Relaxed structures from a DFT study of HCl adsorbed on fluorinated bixbyite In2O3(111), with 10.1 F per nm²

They can include metastable forms and reference structures, such as a clean host or a free molecule. Learned potentials proposed many of the starting structures, and made any amorphous part.

A slab (ClF18HIn48O63), relaxed in r2SCAN+rVV10 with the first 40 atoms held:
131
Lattice="14.3236 0 0 -7.1618 12.4046 0 0 0 26" pbc="T T F"
O -0.072 6.263 5
O 1.769 9.211 5
O -1.705 9.331 5
O 3.417 6.011 5.369
O -3.668 6.436 5.37
O 0.243 12.359 5.369
O 10.505 0.03 5.508
O 8.788 2.981 5.468
O 1.933 3.287 5.507
O 5.347 3.3 5.468
O 7.343 6.12 5.468
O 9.039 9.083 5.508
In -0.003 8.268 5.784
In 6.966 1.944 5.857
In 9.152 5.06 5.857
In 5.36 5.396 5.857
In -1.804 5.543 5.966
In 3.259 8.071 5.965
In -1.462 11.191 5.966
In 10.611 2.016 6.104
In 3.6 2.203 6.105
In 1.517 5.307 6.093
In 7.268 8.181 6.105
In -3.327 8.433 6.094
In 1.802 11.065 6.093
In 0.326 2.225 6.333
In -5.4 11.005 6.333
In 5.066 11.575 6.333
O 1.904 0.682 6.372
O 12.775 1.308 6.37
O 6.798 10.41 6.373
O 5.116 0.781 6.595
O 11.085 4.04 6.595
O 5.277 7.579 6.595
O -0.346 4.232 6.854
O 3.665 9.989 6.854
O -3.326 10.585 6.854
O 1.596 7.308 7.069
O -1.633 7.364 7.07
O 0.03 10.133 7.069
O 7.257 2.185 7.939
O 5.451 5.05 7.939
O 8.8 5.117 7.939
O 10.535 1.815 8.231
O 3.445 2.379 8.218
O 7.46 8.167 8.232
O 1.913 4.911 8.357
O -3.93 8.276 8.352
O 1.981 11.63 8.376
O 0.315 2.001 8.496
O -5.609 11.137 8.486
O 5.311 11.677 8.462
In 5.354 1.291 8.748
In 2.052 0.844 8.841
In 12.58 1.351 8.778
In 10.486 3.998 8.813
In 5.608 7.084 8.797
In 6.866 10.197 8.828
In 7.179 4.048 8.989
In 0.016 4.185 8.985
In -3.583 10.28 8.969
In 3.561 10.321 8.968
In 3.783 4.301 9.128
In 8.922 6.931 9.122
In 1.768 6.986 9.11
In -2.062 7.381 9.106
In 0.27 10.473 9.132
In 8.736 1.161 9.198
O -1.935 3.406 9.541
O 5.196 9.049 9.522
O -1.593 9.475 9.537
O -3.248 12.318 9.465
O -0.28 6.319 9.583
O 6.825 0.087 9.666
O 3.804 6.478 9.739
O 1.843 9.04 9.71
O 10.772 5.919 9.782
O 5.48 3.107 9.914
O 7.087 5.888 9.976
O 8.912 3.222 10.08
O 12.802 0.929 10.863
O 1.801 0.875 10.965
O 7.202 10.46 10.952
O 3.732 10.778 11.03
O 0.169 4.055 11.14
O 3.279 4.179 11.207
O 8.807 7.543 11.177
O -3.808 10.162 11.152
O 9.006 0.785 11.282
F 1.686 6.506 11.301
O -1.992 7.478 11.456
O 0.193 10.511 11.461
F 5.793 7.397 11.602
In -1.585 2.952 11.668
In -1.678 9.478 11.706
In -3.664 12.25 11.657
In 0.111 0.033 11.823
In 7.003 0.117 11.847
In -0.358 6.167 11.787
In 5.339 9.506 11.758
O 5.121 1.066 11.928
In 3.749 6.388 11.922
In -3.766 6.547 11.9
In 2.011 9.555 11.919
In 4.925 3.094 11.982
In 7.341 5.966 12.047
In 10.913 0.155 12.08
F 7.047 3.618 12.081
In 8.766 9.384 12.165
F -2.191 4.986 12.303
In 9.029 2.734 12.37
O 3.611 8.399 12.447
O 9.301 5.016 12.471
O 11.069 2.166 12.554
In 1.687 3.747 12.569
F 0.26 8.168 12.561
F 5.326 5.153 12.686
F 0.118 2.045 12.916
F -2.036 11.088 12.935
F -5.414 11.45 12.986
F 5.573 11.63 12.951
F -4.006 8.288 13.218
F 6.938 9.232 13.185
F 2.448 11.225 13.237
F 3.168 2.496 13.284
F 7.525 1.349 13.364
H 9.264 4.91 13.467
F 0.248 5.09 13.478
F 2.79 5.358 13.486
F 7.643 6.669 13.849
Cl 9.092 3.388 14.754
